Relaxed structures from a DFT study of interstitial C near the interface of SiO2 on 4H-SiC(11-20)

They can include metastable forms and reference structures, such as a clean host or a free molecule. Learned potentials proposed many of the starting structures, and made any amorphous part.

A periodic cell (C81H4O57Si106, charge +2), relaxed in r2SCAN:
248
Lattice="10.6618 0 0 0 10.0772 0 0.455 0.5969 26.1351" pbc="T T T"
C 8.103 2.114 0.517
Si 2.809 0.156 0.61
C 2.831 2.078 0.569
C 6.417 9.522 0.62
Si 8.118 0.214 0.711
Si 1.023 2.631 0.75
Si 4.573 5.192 0.717
C 4.556 7.078 0.674
C 10.054 7.22 0.746
Si 6.344 7.626 0.659
Si 6.33 2.725 0.758
C 0.933 4.528 0.765
C 6.336 4.596 0.807
Si 9.922 5.351 0.771
C 1.092 9.513 0.753
Si 1.179 7.668 0.883
Si 9.022 2.728 2.12
Si 5.448 0.149 2.157
Si 0.127 0.17 2.212
C 0.121 2.053 2.248
Si 3.7 2.666 2.17
C 3.685 4.548 2.236
C 7.272 7.106 2.22
Si 3.72 7.712 2.249
Si 9.047 7.769 2.227
C 3.675 9.615 2.193
C 9.016 9.656 2.227
C 5.462 2.035 2.251
C 9.027 4.617 2.258
Si 1.912 5.159 2.272
Si 7.25 5.222 2.294
C 1.985 7.028 2.369
Si 2.8 0.163 3.735
Si 8.127 0.192 3.746
C 2.793 2.054 3.731
C 8.134 2.083 3.711
C 6.357 9.611 3.724
Si 1.013 2.675 3.774
Si 6.352 2.678 3.767
C 1.016 4.556 3.807
C 6.349 4.568 3.805
Si 4.578 5.194 3.769
Si 9.91 5.208 3.789
C 4.612 7.094 3.778
C 9.915 7.109 3.781
Si 1.034 7.715 3.81
Si 6.379 7.728 3.754
C 1.028 9.604 3.759
Si 0.132 0.161 5.29
Si 5.463 0.161 5.271
C 0.127 2.051 5.312
C 5.462 2.053 5.308
Si 3.685 2.676 5.273
Si 9.016 2.686 5.271
C 3.686 4.566 5.311
C 9.017 4.572 5.321
Si 1.913 5.195 5.317
Si 7.242 5.201 5.318
C 1.922 7.09 5.341
C 7.252 7.097 5.309
Si 3.699 7.718 5.298
Si 9.021 7.727 5.3
C 3.688 9.605 5.29
C 9.013 9.617 5.296
Si 2.798 0.159 6.821
Si 8.125 0.165 6.822
C 2.794 2.052 6.826
C 8.124 2.057 6.827
Si 1.017 2.676 6.835
Si 6.348 2.678 6.835
Si 4.578 5.196 6.836
Si 9.908 5.199 6.839
C 4.583 7.091 6.846
C 9.912 7.095 6.848
Si 1.024 7.718 6.843
Si 6.356 7.72 6.829
C 1.02 9.605 6.844
C 6.35 9.606 6.83
C 1.02 4.563 6.858
C 6.351 4.566 6.859
C 5.456 2.052 8.387
C 10.785 2.051 8.387
Si 3.681 2.674 8.354
Si 9.009 2.677 8.36
C 3.687 4.563 8.386
C 9.016 4.565 8.381
Si 1.913 5.189 8.373
Si 7.241 5.196 8.376
C 1.919 7.085 8.387
C 7.243 7.092 8.382
Si 3.694 7.715 8.365
Si 9.015 7.719 8.362
C 3.684 9.601 8.38
C 9.012 9.606 8.377
Si 5.46 10.236 8.361
Si 10.787 10.238 8.365
C 2.787 2.046 9.9
C 8.113 2.05 9.914
Si 1.01 2.669 9.911
Si 6.34 2.675 9.916
C 1.021 4.558 9.923
C 6.354 4.563 9.929
Si 4.582 5.19 9.908
Si 9.907 5.189 9.896
C 4.585 7.085 9.917
C 9.911 7.087 9.913
Si 1.015 7.719 9.875
Si 6.357 7.718 9.9
C 1.016 9.602 9.927
C 6.343 9.605 9.92
Si 2.795 10.232 9.904
Si 8.119 10.236 9.898
Si 3.671 2.665 11.418
Si 8.99 2.67 11.439
C 9.022 4.559 11.442
Si 1.924 5.169 11.436
Si 7.245 5.188 11.449
C 1.928 7.079 11.433
Si 3.705 7.713 11.426
Si 9.017 7.72 11.421
Si 5.457 10.244 11.449
Si 10.771 10.243 11.44
C 10.759 2.041 11.472
C 5.444 2.057 11.481
C 3.695 4.558 11.464
C 7.256 7.086 11.453
C 3.684 9.589 11.474
C 9.006 9.601 11.455
Si 0.942 7.779 12.8
C 2.734 2.011 12.909
Si 9.923 5.186 12.948
C 8.084 2.039 12.995
Si 0.994 2.66 12.989
Si 6.333 2.685 13.023
C 1.043 4.526 12.979
C 6.374 4.574 13.023
Si 4.594 5.143 13.005
C 4.613 7.051 12.964
C 9.931 7.08 12.989
Si 6.405 7.739 12.972
C 1.005 9.605 13.04
C 6.332 9.62 12.993
Si 2.78 10.228 12.987
Si 8.111 10.219 12.989
C 2.077 6.833 14.299
Si 3.589 2.542 14.428
Si 8.958 2.743 14.441
C 10.701 2.082 14.529
C 9.026 4.621 14.482
Si 1.978 4.979 14.504
Si 7.275 5.301 14.508
C 7.273 7.165 14.532
Si 9.038 7.693 14.539
Si 4.013 7.773 14.499
C 9.027 9.544 14.495
C 3.75 9.597 14.549
Si 10.688 10.29 14.522
C 5.381 2.03 14.568
C 3.747 4.433 14.574
Si 5.53 10.239 14.578
C 2 7.756 15.122
H 8.519 9.918 15.392
H 2.866 2.124 15.636
O 0.99 5.071 15.775
O 9.77 6.933 15.839
O 4.792 7.32 15.847
O 6.254 9.487 15.844
O 0.359 2.514 15.913
O 5.503 2.671 15.877
O 6.401 5.02 15.86
Si 10.029 5.31 15.908
O 3.267 9.874 15.937
O 8.48 2.332 15.97
Si 4.987 4.244 16.021
Si 6.375 7.85 16.046
O 0.615 9.916 16.013
Si 1.911 9.083 16.378
Si 9.725 2.801 16.941
O 9.642 4.427 17.213
O 4.313 4.593 17.419
O 7.026 7.532 17.48
O 1.75 8.086 17.584
O 9.781 2.041 18.326
Si 4.527 4.283 18.999
Si 7.237 8.17 18.99
O 8.69 8.907 19.01
Si 1.791 7.959 19.216
O 5.915 9.099 19.186
O 4.068 2.779 19.267
O 6.09 4.421 19.349
O 3.39 8.023 19.436
O 0.708 9.086 19.62
O 3.72 10.426 19.681
Si 9.327 2.166 19.889
O 3.655 5.288 19.871
O 1.38 6.56 19.902
O 7.773 2.541 19.985
Si 4.501 9.066 19.978
Si 9.835 9.287 20.126
O 1.739 2.07 20.225
O 7.249 7.122 20.199
Si 3.322 1.772 20.266
O 9.616 0.739 20.544
Si 6.883 3.735 20.595
O 10.181 3.265 20.691
Si 2.449 5.738 20.839
Si 0.989 3.021 21.308
O 7.773 4.866 21.303
O 1.709 4.458 21.455
O 9.678 8.423 21.454
O 4.735 8.693 21.522
Si 7.206 6.336 21.621
O 5.843 3.224 21.692
O 3.719 1.837 21.821
O 3.061 6.658 22.023
O 5.673 6.319 22.153
Si 4.468 7.367 22.425
Si 5.027 2.242 22.665
O 0.998 2.303 22.764
O 8.119 6.959 22.793
Si 8.959 8.333 22.889
O 5.897 0.942 22.992
O 7.945 9.543 23.18
Si 7.177 0.667 23.939
O 8.086 2.015 23.925
O 4.583 2.968 24.021
O 10.044 3.772 24.044
O 4.464 7.849 23.954
O 10.133 8.261 23.997
Si 0.859 3.125 24.154
O 2.231 4.005 24.326
O 7.59 4.553 24.43
Si 8.647 3.298 24.739
Si 3.648 3.678 25.112
Si 3.974 8.341 25.398
Si 10.308 8.979 25.423
O 6.466 10.492 25.399
O 4.305 5.112 25.536
Si 7.767 5.792 25.494
O 7.448 7.418 25.466
O 0.977 9.948 25.528
O 3.878 9.98 25.478
O 9.154 10.113 25.532
O 0.762 2.44 25.624
H 6.011 2.882 25.735
O 9.377 5.652 25.672
O 2.482 7.735 25.706
H 1.914 5.525 26.03

A periodic cell (C81H4O57Si106, charge +1, net moment 1 μB), relaxed in r2SCAN:
248
Lattice="10.6618 0 0 0 10.0772 0 0.455 0.5969 26.1351" pbc="T T T"
C 8.094 2.115 0.518
Si 2.802 0.157 0.614
C 2.821 2.079 0.57
C 6.408 9.523 0.623
Si 8.108 0.215 0.717
Si 1.013 2.629 0.748
Si 4.564 5.193 0.721
C 4.548 7.079 0.675
C 10.049 7.221 0.75
Si 6.336 7.626 0.662
Si 6.32 2.725 0.761
C 0.923 4.527 0.763
C 6.327 4.596 0.808
Si 9.912 5.352 0.774
C 1.086 9.513 0.756
Si 1.175 7.668 0.883
Si 9.012 2.727 2.123
Si 5.439 0.147 2.162
Si 0.119 0.169 2.216
C 0.111 2.051 2.245
Si 3.689 2.665 2.173
C 3.675 4.547 2.236
C 7.263 7.105 2.219
Si 9.039 7.768 2.231
C 3.667 9.614 2.195
C 9.007 9.655 2.227
C 5.452 2.034 2.25
C 9.017 4.616 2.257
Si 1.902 5.157 2.273
Si 7.24 5.221 2.297
Si 3.711 7.71 2.253
C 1.977 7.026 2.366
Si 2.79 0.16 3.74
Si 8.117 0.189 3.75
C 2.783 2.052 3.73
C 8.122 2.081 3.709
C 6.347 9.609 3.724
Si 1.001 2.672 3.775
Si 6.34 2.676 3.77
C 1.005 4.553 3.803
C 6.338 4.565 3.803
Si 4.567 5.192 3.774
Si 9.899 5.205 3.791
C 4.602 7.092 3.779
C 9.905 7.106 3.779
Si 1.025 7.711 3.81
Si 6.368 7.725 3.758
C 1.018 9.601 3.757
Si 0.121 0.157 5.293
Si 5.452 0.156 5.276
C 0.115 2.046 5.309
C 5.45 2.049 5.306
Si 3.672 2.672 5.279
Si 9.004 2.682 5.274
C 3.674 4.562 5.311
C 9.004 4.568 5.316
Si 1.901 5.191 5.319
Si 7.229 5.197 5.321
C 1.911 7.086 5.335
C 7.24 7.093 5.306
Si 3.687 7.713 5.305
Si 9.01 7.723 5.302
C 3.677 9.601 5.29
C 9.002 9.613 5.292
Si 8.113 0.158 6.824
C 2.782 2.047 6.826
C 8.111 2.051 6.822
Si 1.004 2.67 6.838
Si 6.335 2.672 6.839
Si 4.564 5.191 6.843
Si 9.895 5.193 6.839
C 4.569 7.086 6.849
C 9.898 7.09 6.84
Si 1.012 7.711 6.844
Si 6.342 7.714 6.833
C 1.008 9.599 6.839
C 6.337 9.601 6.828
Si 2.785 10.229 6.828
C 1.007 4.557 6.851
C 6.337 4.561 6.855
C 5.443 2.046 8.384
C 10.772 2.043 8.383
Si 3.667 2.667 8.362
Si 8.996 2.67 8.361
C 3.673 4.557 8.385
C 9.001 4.557 8.372
Si 1.898 5.184 8.374
Si 7.226 5.191 8.379
C 1.902 7.079 8.374
C 7.226 7.087 8.378
Si 3.675 7.706 8.379
Si 9.002 7.711 8.361
C 3.671 9.594 8.381
C 8.999 9.599 8.369
Si 5.446 10.23 8.366
Si 10.777 10.229 8.368
C 2.776 2.039 9.903
C 8.099 2.041 9.905
Si 0.997 2.659 9.916
Si 6.327 2.668 9.919
C 1.007 4.547 9.912
C 6.337 4.556 9.922
Si 4.565 5.185 9.917
Si 9.893 5.182 9.892
C 4.56 7.079 9.931
C 9.895 7.079 9.895
Si 1.009 7.704 9.879
Si 6.33 7.711 9.902
C 1.006 9.591 9.916
C 6.329 9.6 9.915
Si 2.784 10.221 9.918
Si 8.106 10.228 9.897
Si 3.659 2.659 11.432
Si 8.981 2.658 11.434
C 9.002 4.544 11.423
Si 1.908 5.167 11.431
Si 7.229 5.186 11.444
C 1.906 7.069 11.411
C 7.224 7.083 11.436
Si 8.984 7.709 11.402
C 8.995 9.593 11.438
Si 10.77 10.223 11.442
C 10.748 2.026 11.467
C 5.434 2.052 11.48
C 3.683 4.554 11.468
Si 3.682 7.699 11.47
C 3.677 9.579 11.48
Si 5.445 10.236 11.456
Si 0.909 7.723 12.824
C 2.726 1.995 12.918
Si 9.906 5.175 12.925
C 9.866 7.063 12.922
C 8.074 2.03 12.986
Si 0.986 2.647 12.993
Si 6.326 2.688 13.024
C 1.023 4.505 12.956
C 6.367 4.575 13.016
Si 4.584 5.159 13.016
C 4.605 7.059 13.023
Si 6.386 7.731 12.975
C 1 9.577 13.012
C 6.328 9.618 12.991
Si 2.78 10.197 13.014
Si 8.107 10.208 12.98
C 1.791 6.891 14.22
Si 3.572 2.561 14.434
Si 8.957 2.723 14.433
C 10.695 2.047 14.53
C 9.023 4.599 14.466
Si 1.956 5.056 14.464
Si 7.281 5.298 14.499
C 7.298 7.163 14.517
Si 9.055 7.675 14.493
C 9.036 9.527 14.466
Si 10.707 10.247 14.496
C 5.369 2.044 14.566
C 3.728 4.46 14.571
Si 4.064 7.745 14.636
C 3.782 9.595 14.587
Si 5.542 10.251 14.585
C 2.314 7.602 15.169
H 8.542 9.897 15.371
H 2.856 2.137 15.643
O 0.987 5.019 15.763
O 6.414 5.005 15.85
O 9.782 6.912 15.796
O 6.336 9.532 15.835
O 0.348 2.457 15.926
O 5.48 2.685 15.879
Si 10.036 5.29 15.884
O 4.948 7.341 15.94
O 0.652 9.805 15.945
O 8.466 2.32 15.963
Si 4.98 4.266 16.003
Si 6.492 7.896 16.047
O 3.281 9.88 15.963
Si 1.957 8.966 16.312
Si 9.714 2.784 16.929
O 9.636 4.411 17.195
O 4.332 4.62 17.417
O 7.178 7.591 17.474
O 1.692 8.09 17.605
O 9.758 2.039 18.328
Si 4.546 4.32 18.99
Si 7.309 8.202 18.991
O 8.741 8.974 19.054
Si 1.805 7.993 19.212
O 5.958 9.09 19.183
O 4.064 2.828 19.284
O 6.109 4.432 19.359
O 3.408 8.062 19.418
O 0.765 9.135 19.689
O 3.798 10.466 19.677
Si 9.344 2.193 19.892
O 3.694 5.343 19.864
O 1.402 6.598 19.923
O 7.785 2.545 20.023
Si 4.537 9.081 19.959
O 1.751 2.065 20.223
O 7.316 7.139 20.194
Si 9.889 9.341 20.165
Si 3.34 1.791 20.261
O 9.665 0.791 20.592
Si 6.891 3.746 20.606
O 10.21 3.313 20.659
Si 2.478 5.766 20.83
Si 1.009 3.041 21.286
O 7.786 4.875 21.313
O 1.757 4.466 21.434
O 9.704 8.461 21.48
O 4.754 8.711 21.512
Si 7.236 6.354 21.61
O 5.849 3.243 21.709
O 3.718 1.856 21.824
O 3.086 6.671 22.031
O 5.702 6.35 22.142
Si 4.491 7.389 22.418
O 0.994 2.331 22.749
Si 5.026 2.255 22.667
O 8.145 6.963 22.794
Si 8.968 8.345 22.898
O 5.895 0.953 22.994
O 7.938 9.542 23.192
Si 7.172 0.671 23.943
O 8.085 2.017 23.928
O 4.579 2.972 24.027
O 10.036 3.78 24.047
O 4.477 7.866 23.952
O 10.134 8.263 24.012
Si 0.853 3.136 24.146
O 2.226 4.014 24.326
O 7.583 4.554 24.432
Si 8.641 3.301 24.743
Si 3.64 3.682 25.115
Si 3.971 8.345 25.396
Si 10.302 8.983 25.434
O 6.459 10.498 25.402
O 4.297 5.115 25.537
Si 7.757 5.794 25.496
O 7.437 7.419 25.466
O 0.971 9.951 25.532
O 3.872 9.984 25.48
O 9.148 10.116 25.537
O 0.759 2.443 25.614
H 6.003 2.885 25.736
O 9.367 5.657 25.674
O 2.478 7.739 25.7
H 1.903 5.526 26.029

A periodic cell (C81H4O57Si106, charge -1, net moment 1 μB), relaxed in r2SCAN:
248
Lattice="10.6618 0 0 0 10.0772 0 0.455 0.5969 26.1351" pbc="T T T"
C 8.104 2.116 0.519
Si 2.806 0.154 0.612
C 2.826 2.078 0.576
C 6.419 9.522 0.614
Si 8.12 0.214 0.711
Si 4.572 5.19 0.717
C 4.552 7.078 0.659
C 10.049 7.223 0.739
Si 6.343 7.627 0.66
C 1.085 9.514 0.748
Si 1.02 2.632 0.754
Si 6.331 2.727 0.765
C 0.933 4.531 0.77
C 6.338 4.599 0.811
Si 9.921 5.354 0.78
Si 1.173 7.67 0.886
Si 9.022 2.732 2.133
Si 0.128 0.173 2.218
Si 5.45 0.152 2.16
Si 3.698 2.669 2.18
C 3.686 4.553 2.235
C 7.271 7.111 2.217
Si 3.72 7.714 2.248
Si 9.048 7.773 2.232
C 3.676 9.618 2.189
C 9.016 9.661 2.225
C 5.463 2.041 2.253
C 0.122 2.058 2.252
C 9.029 4.623 2.264
Si 1.912 5.163 2.283
Si 7.25 5.226 2.304
C 1.983 7.034 2.368
Si 2.804 0.169 3.744
C 2.797 2.062 3.734
C 8.137 2.091 3.716
C 6.36 9.619 3.72
Si 8.131 0.198 3.757
Si 1.015 2.682 3.789
Si 6.354 2.685 3.781
C 1.02 4.564 3.812
C 6.353 4.575 3.809
Si 4.58 5.201 3.78
Si 9.913 5.215 3.804
C 4.614 7.101 3.771
C 9.918 7.117 3.779
Si 1.039 7.721 3.822
Si 6.382 7.734 3.764
C 1.03 9.611 3.757
Si 0.138 0.171 5.306
Si 5.469 0.17 5.285
C 0.133 2.062 5.32
C 5.468 2.063 5.311
Si 3.689 2.686 5.291
Si 9.021 2.697 5.292
C 3.692 4.576 5.314
C 9.024 4.584 5.328
Si 1.917 5.205 5.338
Si 7.247 5.211 5.336
C 1.926 7.101 5.344
C 7.257 7.108 5.306
Si 3.704 7.726 5.309
Si 9.029 7.737 5.317
C 3.693 9.616 5.286
C 9.018 9.628 5.295
Si 2.804 0.17 6.836
Si 8.134 0.176 6.841
C 2.802 2.065 6.83
C 8.133 2.071 6.834
C 4.59 7.104 6.838
C 9.919 7.11 6.85
Si 6.365 7.731 6.845
C 1.026 9.619 6.844
C 6.357 9.62 6.827
Si 1.023 2.69 6.864
Si 6.355 2.691 6.856
C 1.029 4.578 6.869
C 6.36 4.58 6.865
Si 4.585 5.209 6.857
Si 9.916 5.213 6.866
Si 1.034 7.73 6.871
C 5.467 2.068 8.391
C 10.796 2.069 8.402
Si 3.689 2.689 8.378
Si 9.021 2.695 8.389
C 3.698 4.578 8.389
C 9.03 4.583 8.395
Si 1.922 5.21 8.41
Si 7.254 5.213 8.404
C 1.925 7.106 8.397
C 7.256 7.108 8.378
Si 3.702 7.728 8.379
Si 9.032 7.733 8.393
C 3.692 9.617 8.371
C 9.021 9.623 8.375
Si 5.468 10.25 8.379
Si 10.798 10.252 8.391
C 2.797 2.062 9.902
C 8.131 2.072 9.923
Si 6.355 2.694 9.943
C 1.039 4.581 9.945
C 6.372 4.582 9.94
Si 4.595 5.207 9.934
Si 9.925 5.217 9.938
C 4.598 7.101 9.898
C 9.927 7.111 9.921
Si 1.037 7.732 9.939
Si 6.374 7.732 9.922
C 1.021 9.625 9.924
C 6.354 9.623 9.913
Si 2.798 10.246 9.918
Si 8.133 10.252 9.921
Si 1.022 2.694 9.957
Si 3.681 2.686 11.439
C 7.286 7.111 11.444
Si 3.708 7.716 11.433
C 3.686 9.608 11.448
C 9.015 9.627 11.45
C 5.457 2.075 11.481
C 10.785 2.084 11.513
Si 9.015 2.705 11.472
C 3.71 4.566 11.464
C 9.05 4.59 11.471
Si 1.94 5.215 11.49
Si 7.273 5.215 11.482
C 1.934 7.106 11.462
Si 9.059 7.736 11.479
Si 5.451 10.258 11.457
Si 10.79 10.259 11.475
C 2.75 2.037 12.914
C 4.651 7.042 12.895
C 8.096 2.065 12.99
Si 6.349 2.705 13.043
C 6.404 4.587 13.04
Si 4.62 5.167 13.013
Si 9.964 5.235 13.016
C 9.955 7.114 13.016
Si 1.071 7.732 13.029
Si 6.388 7.745 12.961
C 1.01 9.61 12.995
C 6.314 9.639 12.978
Si 2.771 10.233 12.988
Si 8.089 10.248 12.984
Si 1.034 2.732 13.073
C 1.098 4.626 13.058
Si 3.585 2.601 14.439
Si 3.861 7.677 14.402
C 8.985 9.602 14.446
Si 8.996 2.734 14.451
C 9.071 4.605 14.529
Si 7.33 5.324 14.542
C 2.079 7.196 14.549
C 7.256 7.179 14.502
C 3.732 9.523 14.469
Si 10.702 10.215 14.488
C 5.371 2.043 14.562
C 10.739 2.02 14.574
C 3.752 4.502 14.586
Si 2.009 5.306 14.627
Si 9.037 7.746 14.58
Si 5.458 10.226 14.571
H 8.519 9.977 15.364
H 2.887 2.09 15.633
O 4.761 7.264 15.736
O 0.606 9.507 15.838
O 3.09 9.482 15.799
O 6.197 9.48 15.833
O 5.493 2.697 15.876
O 1.044 4.9 15.86
O 6.451 5.016 15.889
O 0.371 2.298 16.005
O 8.474 2.273 15.957
Si 5.007 4.289 15.991
Si 10.082 5.219 16.045
Si 6.297 7.831 15.98
Si 1.798 8.423 15.961
C 9.679 6.988 16.181
Si 9.72 2.644 16.962
O 9.704 4.23 17.304
O 9.706 7.618 17.295
O 4.354 4.603 17.426
O 1.772 7.658 17.365
O 6.878 7.524 17.463
O 9.665 1.866 18.352
Si 7.114 8.169 18.939
Si 4.541 4.268 18.984
Si 1.651 7.797 18.959
O 8.45 9.066 19.124
O 5.762 9.044 19.169
O 4.071 2.766 19.274
O 6.101 4.361 19.379
O 3.22 7.997 19.362
O 0.57 8.938 19.366
O 3.612 10.409 19.649
O 1.319 6.456 19.826
Si 9.31 2.075 19.913
O 3.671 5.26 19.889
Si 4.334 9.014 19.902
Si 9.785 9.241 20.035
O 7.759 2.455 20.122
O 7.18 7.095 20.148
Si 3.295 1.758 20.237
O 1.72 2.081 20.218
O 9.72 0.682 20.593
Si 6.882 3.702 20.634
O 10.149 3.227 20.679
Si 2.409 5.721 20.782
Si 0.96 3.019 21.288
O 7.742 4.869 21.331
O 9.707 8.376 21.398
O 1.682 4.448 21.453
O 4.582 8.676 21.468
Si 7.159 6.351 21.576
O 3.712 1.803 21.799
O 5.829 3.236 21.751
O 2.996 6.622 22.005
O 5.633 6.343 22.143
Si 4.392 7.359 22.382
Si 5.003 2.212 22.657
O 0.986 2.309 22.762
O 8.073 6.994 22.752
Si 8.969 8.335 22.82
O 5.891 0.921 22.989
O 7.983 9.57 23.145
Si 7.185 0.66 23.919
O 8.075 2.022 23.929
O 4.409 7.849 23.923
O 4.547 2.907 24.034
O 10.116 8.26 23.974
Si 0.857 3.13 24.146
O 10.039 3.777 24.053
O 2.227 4.012 24.333
O 7.59 4.558 24.436
Si 8.642 3.301 24.742
Si 3.642 3.665 25.115
Si 3.963 8.338 25.379
Si 10.301 8.973 25.402
O 6.473 10.476 25.384
O 4.316 5.094 25.532
Si 7.767 5.796 25.499
O 7.448 7.42 25.466
O 0.972 9.945 25.519
O 3.872 9.979 25.475
O 9.155 10.114 25.528
O 0.764 2.446 25.621
H 6.016 2.885 25.737
O 9.376 5.655 25.678
O 2.472 7.735 25.707
H 1.914 5.527 26.035

A periodic cell (C81H4O57Si106, charge -1, net moment 1 μB), relaxed in r2SCAN:
248
Lattice="10.6618 0 0 0 10.0772 0 0.455 0.5969 26.1351" pbc="T T T"
C 8.106 2.118 0.518
Si 2.81 0.161 0.607
C 2.834 2.082 0.573
C 6.424 9.526 0.627
Si 8.125 0.22 0.712
Si 4.577 5.192 0.703
C 4.558 7.083 0.66
C 10.054 7.23 0.737
Si 6.349 7.631 0.661
C 1.087 9.522 0.745
Si 1.028 2.643 0.752
Si 6.336 2.734 0.757
C 0.941 4.541 0.77
C 6.346 4.606 0.804
Si 9.928 5.362 0.771
Si 1.178 7.679 0.88
Si 9.029 2.743 2.127
Si 0.133 0.188 2.214
Si 5.455 0.164 2.161
Si 3.704 2.681 2.172
C 3.692 4.566 2.23
C 7.278 7.122 2.22
Si 3.726 7.726 2.243
Si 9.054 7.786 2.227
C 3.681 9.631 2.187
C 9.023 9.673 2.228
C 0.13 2.073 2.256
C 5.469 2.054 2.252
C 9.035 4.635 2.26
Si 1.919 5.178 2.279
Si 7.256 5.238 2.296
C 1.989 7.049 2.367
Si 2.809 0.188 3.738
C 2.803 2.081 3.733
C 8.143 2.11 3.718
C 6.366 9.637 3.723
Si 8.137 0.217 3.755
Si 1.021 2.702 3.788
Si 6.36 2.704 3.775
C 1.026 4.584 3.814
C 6.358 4.594 3.805
Si 4.586 5.22 3.772
Si 9.919 5.234 3.798
C 4.62 7.12 3.77
C 9.924 7.136 3.777
Si 1.045 7.741 3.817
Si 6.388 7.753 3.759
C 1.036 9.631 3.758
Si 0.144 0.196 5.304
Si 5.475 0.195 5.28
C 0.14 2.088 5.324
C 5.475 2.088 5.311
Si 3.695 2.711 5.286
Si 9.027 2.721 5.291
C 3.698 4.601 5.311
C 9.029 4.609 5.326
Si 1.923 5.231 5.337
Si 7.252 5.236 5.328
C 1.932 7.127 5.344
C 7.264 7.132 5.303
Si 3.71 7.752 5.302
Si 9.035 7.762 5.309
C 3.699 9.641 5.283
C 9.024 9.654 5.297
Si 2.811 0.202 6.827
Si 8.141 0.208 6.84
C 2.808 2.097 6.83
C 8.14 2.103 6.841
Si 4.589 5.24 6.85
C 4.596 7.135 6.834
C 9.925 7.141 6.844
Si 6.371 7.762 6.836
C 1.033 9.651 6.847
C 6.365 9.65 6.825
Si 1.029 2.721 6.864
Si 6.361 2.721 6.852
C 1.035 4.61 6.876
C 6.365 4.611 6.861
Si 9.921 5.244 6.86
Si 1.041 7.761 6.867
Si 5.477 0.21 8.371
Si 10.806 0.213 8.393
C 5.475 2.105 8.392
C 10.804 2.108 8.411
Si 3.695 2.727 8.374
Si 9.028 2.732 8.396
C 3.702 4.615 8.388
C 9.034 4.62 8.393
Si 1.927 5.248 8.416
Si 7.258 5.25 8.394
C 1.931 7.144 8.399
C 7.263 7.145 8.37
Si 3.708 7.765 8.37
Si 9.038 7.772 8.377
C 3.7 9.654 8.361
C 9.028 9.662 8.38
C 2.805 2.106 9.903
C 8.139 2.117 9.943
Si 6.362 2.737 9.941
C 6.373 4.625 9.932
Si 4.594 5.251 9.928
Si 9.928 5.257 9.929
C 4.604 7.144 9.89
C 9.933 7.154 9.902
Si 1.044 7.775 9.938
Si 6.38 7.774 9.906
C 1.03 9.669 9.932
C 6.366 9.665 9.907
Si 2.809 10.29 9.902
Si 8.141 10.3 9.926
Si 1.029 2.738 9.963
C 1.042 4.627 9.965
Si 3.689 2.735 11.439
C 7.293 7.16 11.429
Si 3.713 7.766 11.418
Si 9.064 7.8 11.439
C 3.701 9.657 11.421
Si 5.467 10.31 11.444
C 5.471 2.122 11.482
C 10.797 2.136 11.527
Si 9.026 2.746 11.498
C 3.702 4.615 11.462
C 9.052 4.628 11.462
Si 1.938 5.263 11.522
Si 7.275 5.262 11.467
C 1.942 7.156 11.468
C 9.027 9.69 11.462
Si 10.805 10.312 11.486
C 2.758 2.095 12.915
C 4.651 7.096 12.883
C 9.979 7.175 12.932
Si 6.383 7.811 12.932
Si 2.792 10.293 12.948
Si 6.362 2.745 13.05
C 6.38 4.624 13.002
Si 4.611 5.216 13.001
Si 9.969 5.311 12.973
Si 1.092 7.8 13.032
C 1.026 9.675 13.016
C 6.343 9.701 12.967
Si 8.126 10.28 13.029
C 8.14 2.144 13.079
Si 1.039 2.778 13.093
C 1.092 4.683 13.133
Si 3.595 2.664 14.438
Si 3.86 7.745 14.386
C 3.761 9.596 14.395
C 9.017 4.86 14.525
Si 7.227 5.39 14.483
C 7.214 7.232 14.468
Si 9.026 7.61 14.495
C 9.018 9.525 14.496
Si 10.708 10.242 14.531
C 5.378 2.094 14.56
C 10.746 2.078 14.612
Si 9.039 2.906 14.552
C 3.778 4.561 14.582
C 2.075 7.282 14.581
Si 5.477 10.282 14.551
Si 2.057 5.385 14.715
H 8.534 9.899 15.407
C 9.557 5.983 15.453
H 2.901 2.19 15.644
O 4.749 7.355 15.731
O 3.06 9.722 15.664
O 6.207 9.538 15.824
O 5.531 2.738 15.868
O 6.425 5.08 15.871
O 0.56 9.5 15.896
O 0.466 2.379 16.01
Si 5.003 4.316 16.014
Si 6.294 7.889 15.966
Si 1.896 8.584 16.006
O 8.569 2.5 16.076
O 1.381 5.016 16.141
Si 10.649 5.552 16.861
Si 9.879 2.717 17.05
O 6.973 7.512 17.391
O 2.162 8.01 17.436
O 4.347 4.575 17.45
O 10.027 4.228 17.584
O 10.847 6.739 17.877
O 9.753 1.811 18.357
Si 1.394 7.525 18.858
Si 7.026 8.071 18.939
Si 4.504 4.178 19.01
O 5.575 8.769 19.086
O 8.383 8.956 19.073
O 4.059 2.649 19.229
O 0.455 8.809 19.338
O 6.071 4.296 19.382
O 2.984 7.77 19.588
O 3.562 10.261 19.603
Si 9.339 2.015 19.914
O 3.632 5.137 19.935
Si 4.152 8.799 19.89
O 1.213 6.294 20.006
Si 9.714 9.149 20.021
O 7.791 2.442 20.052
Si 3.291 1.62 20.195
O 1.72 1.974 20.234
O 7.161 7.011 20.154
O 9.633 0.591 20.576
Si 6.889 3.646 20.617
O 10.177 3.124 20.736
Si 2.398 5.646 20.865
Si 0.999 2.917 21.329
O 7.742 4.808 21.333
O 9.612 8.31 21.396
O 1.748 4.314 21.547
O 4.556 8.575 21.458
Si 7.153 6.285 21.599
O 5.855 3.145 21.734
O 3.738 1.693 21.753
O 3.02 6.481 22.127
O 5.639 6.271 22.182
Si 4.391 7.285 22.411
Si 4.991 2.149 22.635
O 1.002 2.203 22.812
O 8.053 6.933 22.79
Si 8.936 8.288 22.84
O 5.872 0.868 23.017
O 7.958 9.524 23.184
Si 7.173 0.634 23.933
O 8.061 2 23.931
O 4.445 7.835 23.939
O 4.519 2.884 23.994
O 10.042 3.742 24.04
O 10.107 8.247 23.976
Si 0.858 3.088 24.152
O 2.213 3.993 24.352
O 7.597 4.546 24.436
Si 8.642 3.282 24.729
Si 3.646 3.654 25.094
Si 3.973 8.34 25.375
Si 10.302 8.974 25.394
O 6.468 10.479 25.406
O 4.328 5.081 25.522
Si 7.779 5.795 25.486
O 7.462 7.422 25.474
O 0.975 9.946 25.516
O 3.874 9.981 25.474
O 9.158 10.116 25.533
O 0.753 2.441 25.645
H 6.014 2.891 25.733
O 9.389 5.654 25.668
O 2.482 7.739 25.708
H 1.922 5.532 26.033
